Relaxed structures from a DFT study of a neutral Mg atom on Ga's site in H-covered GaN(000-1)

They can include metastable forms and reference structures, such as a clean host or a free molecule. Learned potentials proposed many of the starting structures, and made any amorphous part.

A slab (Ga59H27MgN63, net moment 0.1 μB), relaxed in r2SCAN+rVV10 with the first 45 atoms held:
150
Lattice="11.0051 0 0 -5.5026 9.5307 0 0 0 27.5" pbc="T T F"
H 3.243 0.852 6
H 8.646 2.382 6
H -0.883 3.12 6
H -2.26 4.028 6
H 3.143 5.559 6
H 4.619 6.297 6
H 3.243 7.205 6
H -2.359 8.736 6
H -0.883 9.474 6
N 3.668 0 6.337
N -1.834 3.177 6.337
N 3.668 6.354 6.337
H 9.171 0 6.707
H 0.917 1.588 6.707
H 6.42 1.588 6.707
H 3.668 3.177 6.707
H 0.917 4.765 6.707
H 6.42 4.765 6.707
H -1.834 6.354 6.707
H -4.585 7.942 6.707
H 0.917 7.942 6.707
Ga 3.668 0 8.277
Ga 9.171 0 8.277
Ga 0.917 1.588 8.277
Ga 6.42 1.588 8.277
Ga -1.834 3.177 8.277
Ga 3.668 3.177 8.277
Ga 0.917 4.765 8.277
Ga 6.42 4.765 8.277
Ga -1.834 6.354 8.277
Ga 3.668 6.354 8.277
Ga -4.585 7.942 8.277
Ga 0.917 7.942 8.277
N 1.834 0 8.915
N 7.337 0 8.915
N -0.917 1.588 8.915
N 4.586 1.588 8.915
N 1.834 3.177 8.915
N 7.337 3.177 8.915
N -0.917 4.765 8.915
N 4.585 4.765 8.915
N -3.668 6.354 8.915
N 1.834 6.354 8.915
N -0.917 7.942 8.915
N 4.585 7.942 8.915
Ga 1.831 0.019 10.867
Ga 7.341 0.004 10.852
Ga -0.899 1.595 10.867
Ga 4.582 1.588 10.867
Ga 1.827 3.165 10.854
Ga 7.343 3.179 10.864
Ga -0.916 4.762 10.867
Ga 4.583 4.769 10.864
Ga -3.667 6.36 10.852
Ga 1.838 6.354 10.863
Ga -0.919 7.949 10.864
Ga 4.588 7.946 10.867
N 0.917 1.588 11.448
N 9.169 0 11.509
N 6.419 1.59 11.511
N 3.672 3.179 11.51
N 9.167 3.179 11.517
N 0.917 4.77 11.511
N 6.419 4.765 11.505
N -1.833 6.354 11.509
N 3.668 6.355 11.516
N -4.585 7.941 11.511
N 0.917 7.941 11.505
N -1.831 9.529 11.517
Ga 6.418 4.761 13.45
Ga 9.165 0.009 13.459
Mg 0.914 1.582 13.479
Ga 6.415 1.587 13.458
Ga 3.661 3.183 13.459
Ga 9.159 3.162 13.468
Ga 0.926 4.764 13.462
Ga -1.834 6.347 13.455
Ga 3.666 6.354 13.462
Ga -4.575 7.944 13.461
Ga 0.917 7.937 13.45
Ga -1.844 9.515 13.468
N 4.583 1.588 14.104
N 9.997 1.587 14.134
N 7.317 3.183 14.11
N 1.881 3.256 14.135
N -0.918 4.764 14.104
N 4.596 4.774 14.102
N 7.338 6.338 14.1
N 1.837 6.368 14.111
N -0.903 7.928 14.102
N 4.585 7.943 14.102
N -3.624 9.452 14.142
N 1.82 9.523 14.1
Ga 7.329 0 16.041
Ga 4.592 1.583 16.046
Ga 10.078 1.599 16.036
Ga 1.834 3.193 16.038
Ga -0.911 4.758 16.046
Ga 4.592 4.774 16.044
Ga 7.326 6.356 16.041
Ga 4.59 7.937 16.044
Ga -0.91 7.953 16.042
Ga 7.339 3.181 16.06
Ga 1.833 6.355 16.06
Ga -3.659 9.521 16.052
N 3.684 0.002 16.712
N 0.915 1.597 16.689
N 6.42 1.584 16.7
N -1.83 3.186 16.713
N 3.678 3.179 16.709
N 0.91 4.767 16.714
N 6.417 4.774 16.704
N -1.835 6.358 16.696
N 3.675 6.354 16.7
N 6.413 7.932 16.71
N 0.915 7.95 16.703
N 3.665 9.525 16.707
Ga 9.17 0 18.618
Ga 0.952 1.531 18.638
Ga 3.671 3.179 18.62
Ga -1.834 6.355 18.611
Ga 3.601 0.002 18.659
Ga 6.459 1.656 18.656
Ga 9.094 3.181 18.662
Ga 6.457 4.701 18.658
Ga 0.953 4.834 18.664
Ga 3.592 6.355 18.655
Ga 0.956 7.879 18.657
Ga -4.551 8.004 18.657
N 7.333 0.002 19.243
N -0.914 1.592 19.239
N 4.589 1.588 19.248
N 1.831 3.177 19.24
N -0.918 4.767 19.249
N 4.587 4.771 19.244
N -3.669 6.355 19.243
N -0.915 7.944 19.243
N 4.586 7.94 19.246
N 1.833 0.005 19.278
N 7.335 3.179 19.303
N 1.835 6.357 19.301
H 7.348 0.003 20.263
H 4.587 1.605 20.267
H 10.091 1.576 20.258
H 1.845 3.167 20.259
H -0.931 4.79 20.268
H 4.579 4.759 20.263
H -3.647 6.351 20.263
H -0.922 7.922 20.263
H 4.574 7.951 20.266
